Relaxed point defects in Ba3TiO5 (I4/mcm)

Each is one defect in a periodic cell, named by the atoms that it adds and removes. Nearby atoms may have rearranged, and its site needn't be the most stable one. Unless it was free, the lattice is the bulk crystal's, which may come from another functional.

O in place of one Ba atom (Ba23O41Ti8, charge -4), loosely relaxed in r2SCAN:
72
Lattice="-7.3085 -7.3085 0 7.3085 -7.3085 0 0 0 11.8959" pbc="T T T"
Ba 1.366 -4.991 0.004
Ba 1.277 -12.345 0.094
O -3.618 -10.899 0.104
Ba -5.029 -8.585 0.086
Ba 4.994 -6.042 0.13
Ba -1.281 -2.268 0.123
O -3.673 -3.723 0.155
O 4.365 -8.43 1.607
O 2.677 -6.363 1.718
O -0.997 -11.785 1.783
O -4.468 -6.338 1.762
O -0.83 -4.957 1.843
O 0.984 -2.787 1.814
O 0.956 -9.728 1.901
O -2.336 -8.198 1.924
Ba -3.748 -10.866 2.78
Ba 3.624 -10.858 2.829
Ti 0.031 -10.872 2.961
Ti -3.515 -7.297 2.977
Ti -0.053 -3.764 2.968
Ba 0.225 -7.272 3.077
Ti 3.906 -7.255 3.094
O 5.582 -7.387 3.771
O 1.22 -11.775 4.006
O -1.328 -3.05 4.023
O -4.398 -8.468 4.056
O 3.825 -5.603 4.056
O -0.987 -10.01 4.178
O 2.84 -8.303 4.21
O -2.687 -6.214 4.164
O 0.951 -4.617 4.197
Ba -1.318 -12.684 5.411
O 0.026 -7.337 5.767
Ba 1.327 -2.287 5.848
Ba 5.035 -8.736 5.885
Ba -4.958 -6.002 5.877
Ba 1.322 -9.685 5.976
Ba -2.337 -8.691 5.99
Ba 2.364 -5.968 6.035
Ba -1.285 -4.992 6.001
O -7.15 -7.337 6.203
O -3.661 -3.705 6.33
O -3.715 -10.866 6.394
O 0.919 -11.983 7.718
O 4.736 -6.491 7.656
O -4.707 -8.213 7.801
O -0.804 -2.596 7.752
O -2.471 -6.435 7.895
O -0.885 -9.722 7.955
O 2.487 -8.295 7.957
O 0.871 -4.88 7.968
Ba -0.005 -14.588 8.817
Ti -0.023 -11.003 8.904
Ba 0.021 -7.326 8.894
Ti 3.72 -7.345 8.897
Ba -3.627 -10.966 8.977
Ba 3.617 -10.963 8.998
Ti -3.667 -7.302 8.952
Ti 0.016 -3.641 8.972
O -1.16 -11.974 9.941
O 4.668 -8.469 9.959
O 2.904 -6.192 10.038
O -4.612 -6.146 9.99
O 1.175 -2.731 10.031
O 1.084 -10.225 10.122
O -2.836 -8.396 10.137
O -1.169 -4.428 10.099
O -7.28 -7.32 11.534
O 0.013 -7.303 11.496
Ba -1.275 -9.646 11.857
Ba 2.38 -8.583 11.87
Ba -2.327 -6.015 11.873

O in place of one Ba atom (Ba23O41Ti8, charge -3, atomic moments summing to 0.8 μB), loosely relaxed in r2SCAN:
72
Lattice="-7.3085 -7.3085 0 7.3085 -7.3085 0 0 0 11.8959" pbc="T T T"
Ba 1.285 -12.349 0.084
O -3.628 -10.925 0.148
Ba -5.035 -8.585 0.083
Ba 5.03 -6.045 0.128
Ba -1.273 -2.305 0.095
O -3.668 -3.724 0.16
O -0.978 -11.775 1.747
O 4.377 -8.491 1.674
O 2.621 -6.408 1.788
O -4.484 -6.35 1.759
O 1.02 -2.797 1.804
O 0.957 -9.734 1.914
O -2.364 -8.218 1.928
O -0.865 -4.907 1.855
Ba -3.682 -10.899 2.83
Ba 3.651 -10.927 2.87
Ti 0.036 -10.894 2.963
Ti -3.54 -7.308 2.976
Ti 3.774 -7.308 2.988
Ti -0.019 -3.743 2.964
Ba 0.128 -7.295 3.058
O 5.589 -7.133 3.614
O 1.226 -11.777 4.025
O -1.238 -2.934 4.032
O -4.406 -8.483 4.066
O -2.7 -6.204 4.141
O 4.025 -5.737 4.11
O -1.011 -10.037 4.17
O 2.809 -8.323 4.169
O 1.01 -4.626 4.163
Ba -1.3 -12.497 5.663
O 0.009 -7.327 5.756
Ba 5.052 -8.651 5.859
Ba -4.979 -6.018 5.862
Ba 1.332 -2.296 5.859
Ba 1.333 -9.677 5.969
Ba -2.338 -8.664 5.987
Ba 2.355 -5.995 6.029
Ba -1.308 -4.962 5.986
O -7.202 -7.34 6.192
O -3.649 -3.666 6.288
O -3.667 -10.917 6.355
O 0.895 -11.995 7.704
O 4.742 -6.477 7.71
O -0.85 -2.604 7.75
O -4.694 -8.241 7.79
O -0.905 -9.754 7.943
O 2.483 -8.258 7.938
O -2.494 -6.409 7.883
O 0.885 -4.858 7.938
Ti -0.017 -11.003 8.912
Ba -7.299 -7.307 8.85
Ti -3.67 -7.304 8.941
Ba 0.003 -7.322 8.901
Ti 3.708 -7.344 8.924
Ba -3.629 -10.967 8.97
Ba 3.639 -10.976 8.971
Ti 0.009 -3.643 8.956
O -1.145 -11.965 9.965
O 4.638 -8.487 9.983
O -4.637 -6.162 9.97
O 1.158 -2.726 10.021
O 1.104 -10.206 10.101
O -2.822 -8.386 10.128
O 2.899 -6.196 10.074
O -1.144 -4.46 10.094
O 0.023 -7.305 11.519
O 0.006 -0.022 11.54
Ba -1.277 -9.655 11.864
Ba 2.366 -8.617 11.861
Ba -2.332 -6.019 11.869
Ba 1.355 -4.985 11.885

O in place of one Ti atom (Ba24O41Ti7, charge -2), loosely relaxed in r2SCAN:
72
Lattice="-7.3085 -7.3085 0 7.3085 -7.3085 0 0 0 11.8959" pbc="T T T"
Ba -4.928 -8.646 0.032
Ba -1.289 -2.336 0.001
Ba -1.228 -9.747 0.148
Ba -2.373 -5.973 0.052
Ba 1.211 -12.183 0.163
O -0.058 -7.222 0.226
O 0.069 -0.097 0.267
O -1.237 -12.096 1.529
O 1.207 -9.819 1.634
O 4.564 -8.38 1.82
O 1.253 -2.924 1.822
O -2.804 -8.507 1.927
O 2.699 -6.193 1.885
O -4.512 -6.117 1.941
O -1.213 -4.413 1.862
Ba -0.094 -14.311 2.869
Ba -3.389 -11.104 2.881
Ba 3.364 -10.809 2.879
Ba 0.109 -7.633 2.85
Ti 3.655 -7.301 2.948
Ti -3.651 -7.313 3.021
Ti 0.012 -3.623 2.95
O -0.337 -11.206 3.676
O -0.742 -2.338 3.998
O 2.593 -8.224 4.103
O -4.854 -8.057 4.139
O -2.427 -6.582 4.124
O 4.742 -6.393 4.092
O 0.783 -4.773 4.136
O 0.871 -11.796 4.318
O -0.74 -9.953 4.361
O -3.662 -10.935 5.595
O -3.607 -3.687 5.588
Ba 5.015 -8.628 5.882
Ba 2.319 -5.979 5.891
Ba -1.309 -5.002 5.881
Ba 1.312 -2.336 5.874
Ba -1.323 -12.262 5.986
Ba 1.376 -9.646 5.999
Ba -2.346 -8.638 5.997
Ba -4.966 -5.978 5.976
O 0.014 -14.577 6.303
O 0.008 -7.343 6.31
O -1.123 -2.796 7.747
O 1.187 -11.802 7.819
O -1.181 -10.133 7.834
O 2.86 -8.511 7.786
O -4.536 -8.428 7.82
O -2.78 -6.177 7.823
O 4.468 -6.139 7.756
O 1.149 -4.525 7.783
Ti 0.005 -10.969 8.928
Ti 3.662 -7.316 8.87
Ba -3.612 -3.671 8.95
Ti 0.001 -3.655 8.882
Ba 3.624 -3.647 8.934
Ba -7.254 -7.314 8.966
Ti -3.656 -7.305 8.958
Ba -0.049 -7.305 8.971
O 4.852 -8.201 9.922
O 2.478 -6.435 9.932
O -0.821 -12.158 10.008
O 0.832 -9.783 10.009
O -0.903 -4.772 10.001
O 0.888 -2.526 9.997
O -2.528 -8.194 10.061
O -4.78 -6.415 10.064
O 3.624 -3.675 11.525
O -3.627 -3.638 11.547
Ba 2.377 -8.606 11.807
Ba 4.905 -6.046 11.782
Ba 1.296 -4.976 11.882

O in place of one Ti atom (Ba24O41Ti7, charge -4), loosely relaxed in r2SCAN:
72
Lattice="-7.3085 -7.3085 0 7.3085 -7.3085 0 0 0 11.8959" pbc="T T T"
Ba -4.939 -8.646 0.019
Ba -1.312 -2.34 0.042
O -3.601 -3.657 0.099
O 3.608 -3.698 0.246
Ba -1.186 -9.836 0.379
O -0.829 -12.262 1.448
O 1.15 -9.595 1.69
O 4.717 -8.211 1.801
O -2.567 -8.118 1.765
O -4.707 -6.317 1.827
O 0.866 -2.694 1.781
O 2.51 -6.373 1.901
O -0.841 -4.963 1.876
Ba 3.042 -10.932 2.853
Ti 3.645 -7.324 2.947
Ba 3.503 -3.762 2.86
Ba 0.078 -14.115 3.001
Ba 0.078 -7.582 3.042
Ti -3.656 -7.3 2.954
Ti -0.071 -3.729 2.954
O -1.735 -10.16 3.778
O -4.653 -8.451 3.936
O 4.579 -6.199 4.021
O 1.083 -4.526 4.123
O -1.209 -2.841 4.052
O 2.789 -8.383 4.161
O -2.723 -6.357 4.187
O 1.251 -12.123 4.336
O -0.569 -9.732 4.532
Ba -1.195 -12.135 5.69
O 0.096 -7.233 5.846
O -0.012 -0.046 5.77
Ba -2.36 -8.64 5.903
Ba 5.017 -8.618 5.89
Ba -1.286 -4.993 5.918
Ba 1.312 -2.332 5.88
Ba 1.425 -9.746 5.982
Ba -4.901 -6.04 6.032
Ba 2.388 -5.997 5.951
O 3.601 -3.644 6.282
O -3.558 -3.684 6.392
O 4.809 -6.379 7.705
O 0.869 -12.091 7.799
O -0.941 -9.84 7.833
O 2.592 -8.205 7.828
O 0.871 -4.813 7.809
O -0.798 -2.492 7.777
O -4.745 -8.287 7.863
O -2.434 -6.52 7.857
Ba 0.03 -7.37 8.845
Ba -7.297 -7.299 8.846
Ti -0.023 -10.97 8.908
Ba -3.597 -10.946 8.94
Ti 3.736 -7.268 8.866
Ti 0.034 -3.646 8.904
Ti -3.604 -7.377 8.954
Ba -3.614 -3.646 9.015
O 4.692 -8.391 9.928
O 2.817 -6.127 9.939
O -1.117 -11.893 10.01
O 1.154 -10.083 9.963
O -4.504 -6.185 9.979
O -1.129 -4.48 10.023
O 1.206 -2.834 10.022
O -2.772 -8.485 10.119
O 0.024 -7.271 11.475
O 0.084 -0.112 11.483
Ba 2.359 -8.568 11.784
Ba 1.271 -12.257 11.868
Ba 4.977 -6.064 11.87
Ba -2.316 -6.042 11.876
Ba 1.288 -4.998 11.857

O in place of one Ti atom (Ba24O41Ti7, charge -1, atomic moments summing to 0.9 μB), loosely relaxed in r2SCAN:
72
Lattice="-7.3085 -7.3085 0 7.3085 -7.3085 0 0 0 11.8959" pbc="T T T"
Ba -4.934 -8.643 0.023
Ba -2.367 -5.971 0.035
Ba 1.248 -12.227 0.092
Ba -1.233 -9.682 0.081
O -0.038 -7.219 0.267
O 0.047 -0.087 0.301
O -1.082 -11.965 1.507
O 1.081 -9.958 1.561
O 4.537 -8.42 1.826
O 1.247 -2.899 1.849
O -2.797 -8.506 1.922
O 2.764 -6.171 1.854
O -4.519 -6.123 1.944
O -1.216 -4.414 1.853
Ba -0.024 -14.427 2.913
Ba -3.469 -11.061 2.916
Ba 3.379 -10.851 2.897
Ba 0.043 -7.564 2.898
Ti 3.663 -7.3 2.944
Ti -3.643 -7.314 3.011
Ti 0.008 -3.644 2.956
O -0.409 -11.232 3.726
O -0.749 -2.391 4.043
O 2.551 -8.218 4.056
O -4.852 -8.076 4.121
O -2.428 -6.568 4.117
O 4.786 -6.4 4.054
O 0.779 -4.85 4.085
O 0.83 -11.781 4.291
O -0.728 -9.949 4.335
O -3.676 -10.935 5.572
O -3.621 -3.682 5.559
Ba 5.004 -8.623 5.887
Ba 2.326 -5.986 5.893
Ba -1.312 -4.989 5.887
Ba 1.316 -2.329 5.897
Ba -1.331 -12.266 6
Ba 1.371 -9.643 5.998
Ba -2.347 -8.632 5.998
Ba -4.966 -5.976 5.97
O 0.009 -14.58 6.274
O 0.009 -7.342 6.291
O 1.179 -11.811 7.812
O -1.181 -10.117 7.837
O 2.869 -8.502 7.807
O -4.542 -8.435 7.817
O -2.783 -6.172 7.801
O 4.463 -6.128 7.78
O 1.134 -4.546 7.79
O -1.116 -2.766 7.772
Ti 0.009 -10.963 8.92
Ba -7.256 -7.319 8.941
Ti -3.654 -7.301 8.937
Ti 3.671 -7.307 8.901
Ti 0.003 -3.654 8.896
Ba -0.032 -7.296 8.955
Ba -3.623 -3.668 8.956
Ba 3.629 -3.648 8.951
O -0.831 -12.156 9.994
O 0.858 -9.781 9.997
O -2.517 -8.182 10.038
O 4.863 -8.152 9.985
O -4.783 -6.419 10.045
O 2.495 -6.444 9.987
O -0.912 -4.769 10.003
O 0.909 -2.537 10.01
O 3.668 -10.928 11.563
O 3.658 -3.687 11.554
Ba 2.352 -8.588 11.841
Ba 4.955 -6.033 11.819
Ba 1.31 -4.968 11.887
Ba -1.299 -2.337 11.893

O in place of one Ti atom (Ba24O41Ti7, charge -3, atomic moments summing to 0.9 μB), loosely relaxed in r2SCAN:
72
Lattice="-7.3085 -7.3085 0 7.3085 -7.3085 0 0 0 11.8959" pbc="T T T"
Ba 1.257 -12.216 0.029
Ba -4.95 -8.633 0.019
Ba -1.295 -2.343 0.034
O -3.602 -3.664 0.102
O 3.593 -3.683 0.237
Ba -1.204 -9.791 0.345
O -0.925 -12.228 1.571
O 1.153 -9.656 1.651
O 4.753 -8.209 1.817
O -2.571 -8.106 1.777
O 0.879 -2.67 1.804
O 2.538 -6.371 1.894
O -4.755 -6.32 1.881
O -0.858 -4.928 1.867
Ba 3.078 -10.915 2.873
Ba 3.497 -3.79 2.857
Ba 0.029 -14.173 3.001
Ba 0.116 -7.553 2.953
Ti -3.663 -7.3 2.971
Ti 3.662 -7.333 2.955
Ti -0.065 -3.721 2.958
O -1.59 -10.172 3.604
O -4.597 -8.492 3.967
O 2.774 -8.387 4.149
O 4.573 -6.215 4.052
O 1.082 -4.551 4.115
O -1.19 -2.826 4.063
O -2.75 -6.333 4.196
O 1.182 -12.033 4.393
O -0.514 -9.808 4.384
Ba -1.205 -12.183 5.735
O 0.048 -7.309 5.754
O 0.001 -0.048 5.751
Ba -2.349 -8.63 5.927
Ba 5.012 -8.627 5.907
Ba 2.389 -6.002 5.94
Ba -1.31 -4.988 5.911
Ba 1.319 -2.345 5.885
Ba 1.42 -9.746 6.003
Ba -4.91 -6.042 6.025
O -3.665 -10.948 6.212
O -3.576 -3.685 6.385
O 4.816 -6.361 7.729
O 0.871 -12.121 7.825
O -0.924 -9.858 7.812
O -4.716 -8.301 7.839
O 2.584 -8.178 7.811
O 0.885 -4.814 7.787
O -0.817 -2.508 7.782
O -2.435 -6.509 7.853
Ti -0.012 -10.976 8.918
Ba -3.59 -10.947 8.924
Ti -3.606 -7.371 8.947
Ba 0.022 -7.369 8.896
Ba -7.288 -7.31 8.89
Ti 3.73 -7.261 8.869
Ti 0.036 -3.655 8.896
Ba -3.626 -3.664 9.013
O 4.686 -8.391 9.929
O 2.805 -6.127 9.948
O -1.111 -11.866 10.047
O 1.162 -10.065 9.955
O -4.531 -6.215 10.001
O -1.114 -4.509 10.016
O 1.19 -2.798 10.002
O -2.753 -8.477 10.1
O -7.247 -7.369 11.548
O 0.023 -7.273 11.514
Ba 2.368 -8.566 11.786
Ba -2.33 -6.035 11.888
Ba 4.964 -6.046 11.862
Ba 1.28 -4.979 11.851

Ba in place of one O atom (Ba25O39Ti8, charge +2, atomic moments summing to 1.1 μB), relaxed in r2SCAN:
72
Lattice="-7.3085 -7.3085 0 7.3085 -7.3085 0 0 0 11.8959" pbc="T T T"
Ba 1.387 -12.147 0.154
Ba -4.723 -8.767 0.193
Ba 4.756 -5.844 0.17
O -3.609 -10.964 0.287
O -3.714 -3.764 0.347
Ba -1.574 -2.694 0.311
O 0.889 -9.786 1.817
O -2.468 -8.197 1.807
O 2.484 -6.375 1.828
O -0.894 -4.883 1.836
O -0.919 -12.015 1.939
O 4.688 -8.225 1.915
O -4.731 -6.418 1.949
O 0.952 -2.671 1.919
Ti -0.003 -10.849 2.987
Ti -3.544 -7.316 2.988
Ti 3.552 -7.289 2.985
Ti 0.001 -3.786 2.996
Ba 3.627 -3.655 3.046
Ba 0.008 -0.016 2.96
Ba 3.612 -10.958 3.099
Ba -0.003 -7.308 3.095
O -1.132 -2.837 4.045
O 1.142 -11.726 4.093
O -1.089 -9.9 4.107
O -4.441 -8.459 4.071
O 2.619 -8.368 4.117
O -2.623 -6.231 4.134
O 4.457 -6.158 4.073
O 1.058 -4.699 4.157
O -7.29 -7.295 5.445
Ba -1.418 -12.096 5.763
Ba 4.89 -8.646 5.825
Ba -4.798 -5.899 5.789
Ba 1.348 -2.431 5.831
Ba 1.288 -9.634 6.044
O -0.019 -7.302 6.035
Ba -2.369 -8.566 6.058
Ba 2.372 -6.041 6.073
Ba -1.259 -4.942 6.064
O -3.607 -3.632 6.063
O 3.635 -3.634 6.099
O 4.745 -6.326 7.621
O 1.067 -11.887 7.688
O -4.758 -8.276 7.69
Ba 0.06 -14.305 7.784
O -0.893 -2.42 7.793
O 2.795 -8.325 7.903
O 0.976 -4.611 7.917
O -1.051 -9.996 7.967
O -2.775 -6.251 7.964
Ba 3.656 -10.89 8.833
Ba 3.651 -3.68 8.821
Ba 0.034 -7.311 8.887
Ti 0.048 -11.051 8.963
Ti -3.84 -7.348 8.962
Ti 3.902 -7.315 8.973
Ti -0.013 -3.506 8.973
O -2.837 -8.431 10.03
O 2.907 -6.178 9.993
O -1.156 -4.459 10.02
O -0.832 -12.182 10.113
O 1.109 -10.062 10.05
O -4.959 -6.494 10.146
O 1.046 -2.65 10.211
O 4.592 -8.5 10.269
Ba -0.204 -0.342 10.623
O -0.005 -7.293 11.52
Ba -1.217 -9.643 11.833
Ba -2.339 -6.118 11.809
Ba 1.25 -4.973 11.827
Ba 2.332 -8.55 11.857

Ba in place of one O atom (Ba25O39Ti8, charge +4), loosely relaxed in r2SCAN:
72
Lattice="-7.3085 -7.3085 0 7.3085 -7.3085 0 0 0 11.8959" pbc="T T T"
Ba -1.186 -9.656 0.046
Ba 1.187 -4.963 0.047
Ba 2.336 -8.49 0.067
O 0.001 -7.31 0.094
Ba -2.333 -6.128 0.068
O 3.654 -3.654 0.082
O -3.655 -3.655 0.287
Ba -0.001 -0.002 0.527
O -0.68 -12.344 1.672
O 5.049 -7.978 1.686
O -5.048 -6.642 1.684
O 0.682 -2.275 1.671
O 0.988 -9.989 1.87
O -2.705 -8.335 1.858
O 2.706 -6.283 1.86
O -0.987 -4.629 1.871
Ti 0.041 -11.145 2.9
Ti -3.839 -7.365 2.898
Ba 0.002 -7.309 2.947
Ti 3.841 -7.253 2.899
Ti -0.039 -3.472 2.901
Ba -3.654 -3.655 3.088
Ba 3.655 -3.654 3.098
Ba 0.001 -0.001 3.666
O -1.12 -10.198 3.936
O 2.88 -8.414 3.922
O -2.878 -6.205 3.922
O 1.122 -4.419 3.937
O 1.077 -12.006 4.119
O -4.699 -8.388 4.125
O 4.701 -6.229 4.126
O -1.076 -2.611 4.119
O 0.001 -7.311 5.707
Ba 1.302 -9.656 5.858
Ba -2.345 -8.613 5.872
Ba 2.346 -6.006 5.871
Ba -1.296 -4.964 5.857
Ba -1.315 -12.165 6.012
Ba 4.859 -8.625 6
Ba -4.861 -5.995 6
O -3.653 -3.657 5.998
O 3.656 -3.655 5.973
Ba 1.319 -2.452 6.011
O 0 -0.001 6.133
O 1.102 -11.869 7.807
O -1.072 -10.008 7.833
O -4.559 -8.414 7.825
O 2.699 -8.381 7.811
O -2.695 -6.239 7.807
O 4.559 -6.205 7.824
O 1.073 -4.61 7.832
O -1.1 -2.75 7.806
Ba -3.652 -3.655 8.641
Ba -7.306 -7.31 8.676
Ba 3.654 -3.657 8.677
Ti 0.023 -10.959 8.938
Ti -3.64 -7.317 8.933
Ba 0.001 -7.308 8.945
Ti 3.643 -7.301 8.936
Ti -0.021 -3.659 8.938
O 0.988 -9.864 10.045
O -2.535 -8.263 10.042
O 2.538 -6.354 10.044
O -0.988 -4.754 10.045
O -0.794 -12.144 10.086
O 4.815 -8.132 10.089
O -4.808 -6.481 10.085
O 0.796 -2.475 10.088
Ba -4.637 -8.848 11.731
Ba 4.638 -5.769 11.733
Ba -1.559 -2.678 11.749
Ba 1.558 -11.942 11.75

Ba in place of one O atom (Ba25O39Ti8, charge -2), loosely relaxed in r2SCAN:
72
Lattice="-7.3085 -7.3085 0 7.3085 -7.3085 0 0 0 11.8959" pbc="T T T"
Ba 2.328 -8.651 0.014
Ba -4.877 -8.627 0.001
Ba -2.363 -5.997 0.018
Ba -1.283 -9.662 0.087
Ba 1.187 -4.917 0.071
O -3.664 -3.697 0.348
Ba 4.504 -5.734 0.477
O 3.502 -3.518 0.602
O -4.816 -6.49 1.838
O 0.747 -2.366 1.82
O -0.884 -12.055 1.933
O 0.903 -9.78 1.925
O 4.667 -8.279 1.882
O -2.476 -8.159 1.913
O -0.964 -4.666 1.876
O 2.425 -6.459 2.037
Ti 0.071 -10.965 3.016
Ti -3.645 -7.287 2.97
Ba -0.031 -7.262 2.952
Ba 7.24 -7.282 3.01
Ba -3.604 -3.605 2.994
Ti -0.031 -3.539 2.96
Ti 3.623 -7.393 3.069
Ba -3.582 -10.93 3.244
O -2.735 -6.112 4.028
O 1.126 -4.451 4.034
O 1.239 -11.88 4.063
O -4.469 -8.429 4.116
O 4.639 -6.289 4.096
O -1.097 -2.656 4.135
O -1.051 -10.135 4.173
O 2.811 -8.523 4.22
O -0.014 -7.286 5.563
O -7.175 -7.303 5.759
Ba -4.799 -5.935 5.838
Ba -2.23 -8.618 5.917
Ba 2.326 -6.063 5.904
Ba -1.212 -4.919 5.939
Ba 1.395 -2.403 5.887
Ba -1.276 -12.358 6.039
Ba 1.28 -9.725 5.992
O 3.672 -3.723 5.987
Ba 5.004 -8.6 6.106
O -3.534 -3.63 6.198
O -4.195 -8.467 7.632
O 1.169 -11.943 7.698
O 2.269 -8.124 7.723
O 4.362 -6.286 7.738
O -0.978 -10.098 7.757
O -2.337 -6.316 7.85
O 0.941 -4.849 7.814
O -0.712 -2.566 7.752
Ba -6.381 -7.425 8.393
Ba -3.552 -10.966 8.747
Ti -3.409 -7.339 8.9
Ti 3.38 -7.323 8.935
Ba -3.755 -3.79 8.868
Ti 0.116 -3.673 8.929
Ti -0.014 -11.143 8.964
Ba -0.003 -7.349 9.067
O 4.173 -8.738 9.824
O 1.359 -2.81 9.946
O 1.062 -10.145 10.078
O -2.562 -8.402 10.105
Ba 6.018 -6.837 10.085
O -4.403 -6.264 10.055
O -0.986 -4.527 10.114
O -1.357 -11.612 10.237
O 2.5 -6.365 10.208
O -0.022 -7.292 11.774
Ba 1.311 -12.254 11.892
Ba -1.426 -2.386 11.865

Ba in place of one O atom (Ba25O39Ti8, charge -4), loosely relaxed in r2SCAN:
72
Lattice="-7.3085 -7.3085 0 7.3085 -7.3085 0 0 0 11.8959" pbc="T T T"
Ba 1.305 -12.243 0.08
Ba -1.362 -2.328 0.117
O -3.587 -3.754 0.492
O -0.946 -11.931 1.625
O 2.774 -6.014 1.699
O -0.69 -4.821 1.697
O 0.946 -2.598 1.721
O -2.684 -8.368 1.751
O 4.877 -7.973 1.864
O -4.844 -6.482 1.997
Ba 2.063 -9.86 2.362
Ba 3.638 -3.655 2.816
Ti 3.564 -7.16 2.873
Ti -3.685 -7.487 2.978
Ba 7.254 -7.298 3.047
Ti 0.166 -3.724 2.997
Ba -2.907 -4.358 3.074
Ti -0.38 -11.068 3.188
Ba -0.161 -7.247 3.229
O -4.638 -8.557 4.133
O 1.333 -4.528 4.125
O -0.901 -2.677 4.065
O 0.929 -11.866 4.246
O -1.389 -9.951 4.226
O 2.481 -8.029 4.204
O 4.485 -6.219 4.221
O -2.709 -6.593 4.317
O 7.28 -7.332 5.704
Ba 4.893 -8.613 5.765
Ba 1.28 -9.667 5.891
Ba -5.006 -6.023 5.885
Ba -1.353 -12.257 5.997
O -0.039 -7.282 5.951
Ba 2.387 -6.001 6.001
Ba -1.264 -4.958 6.022
Ba 1.265 -2.376 5.98
Ba -2.456 -8.626 6.086
O -3.63 -3.701 6.156
O 3.612 -3.653 6.449
O 4.825 -6.541 7.742
O 0.963 -12.128 7.81
O -0.811 -9.829 7.825
O 2.582 -8.322 7.802
O -4.869 -8.109 7.823
O -2.609 -6.311 7.834
O -0.966 -2.484 7.756
O 0.817 -4.754 7.884
Ba 3.64 -10.946 8.824
Ba -0.01 -7.316 8.763
Ti 0.071 -10.99 8.905
Ti 3.695 -7.375 8.874
Ba 7.273 -7.309 8.918
Ti -3.715 -7.233 8.931
Ti -0.098 -3.573 8.919
Ba 3.626 -3.627 9.036
O -1.124 -11.886 9.936
O -2.778 -8.406 9.938
O 2.778 -6.177 9.899
O 4.594 -8.45 10.03
O 1.047 -2.648 9.988
O 1.19 -10.134 10.053
O -4.563 -6.133 10.097
O -1.25 -4.384 10.059
O 0 -7.217 11.364
O 0.005 -14.581 11.579
Ba 2.303 -8.277 11.735
Ba -1.281 -9.661 11.809
Ba -2.302 -6.064 11.842
Ba 4.982 -5.969 11.84
Ba 1.281 -4.838 11.791
O -3.675 -10.887 11.88
Ba -4.985 -8.548 11.884

Ba in place of one O atom (Ba25O39Ti8, charge +3, atomic moments summing to 0.5 μB), loosely relaxed in r2SCAN:
72
Lattice="-7.3085 -7.3085 0 7.3085 -7.3085 0 0 0 11.8959" pbc="T T T"
Ba 1.439 -12.117 0.185
Ba -4.739 -8.759 0.217
Ba 4.725 -5.8 0.225
O -3.639 -10.944 0.27
O -3.691 -3.708 0.291
Ba -1.533 -2.664 0.276
O 0.899 -9.781 1.814
O -2.459 -8.209 1.81
O 2.481 -6.378 1.819
O -0.909 -4.858 1.822
O -0.896 -12.017 1.911
O 4.686 -8.218 1.891
O -4.695 -6.407 1.941
O 0.937 -2.655 1.92
Ti 0.004 -10.854 2.98
Ti -3.524 -7.312 2.989
Ti 3.549 -7.297 2.979
Ti -0.001 -3.783 2.992
Ba 0.015 -0.015 2.975
Ba 3.63 -10.952 3.079
Ba 0.003 -7.309 3.078
Ba 3.641 -3.651 3.065
O 1.152 -11.739 4.073
O -1.087 -9.935 4.12
O -4.428 -8.453 4.073
O 2.62 -8.372 4.118
O -2.601 -6.225 4.131
O 4.464 -6.168 4.061
O 1.063 -4.706 4.147
O -1.13 -2.841 4.052
O -7.289 -7.304 5.466
Ba -1.387 -12.147 5.79
Ba 4.88 -8.651 5.814
Ba -4.786 -5.891 5.759
Ba 1.372 -2.473 5.798
Ba 1.278 -9.66 6.034
O -0.013 -7.304 6.049
Ba -2.362 -8.581 6.051
Ba 2.365 -6.045 6.057
Ba -1.261 -4.939 6.064
O 3.651 -3.677 6.097
O -3.626 -3.628 6.089
O 1.018 -11.964 7.664
O -4.7 -8.336 7.689
O 4.82 -6.413 7.722
O -0.921 -2.453 7.742
Ba -7.142 -7.17 7.794
O 2.692 -8.308 7.949
O 0.994 -4.567 7.94
O -1.065 -10.053 7.985
O -2.786 -6.245 7.964
Ba 3.639 -10.932 8.819
Ba 3.638 -3.646 8.818
Ba -0.006 -7.311 8.899
Ti 0.037 -11.122 8.959
Ti -3.829 -7.357 8.961
Ti 3.805 -7.288 8.965
Ti -0.043 -3.477 8.967
O 1.101 -10.134 10.044
O 2.853 -6.137 9.997
O -1.172 -4.447 10.014
O -0.845 -12.266 10.114
O -2.823 -8.404 10.05
O -5.006 -6.513 10.101
O 4.715 -8.303 10.219
O 0.926 -2.496 10.197
Ba 7.132 -7.478 10.752
O 0 -7.294 11.54
Ba -1.213 -9.642 11.83
Ba 2.332 -8.543 11.84
Ba -2.342 -6.114 11.819
Ba 1.222 -4.957 11.82
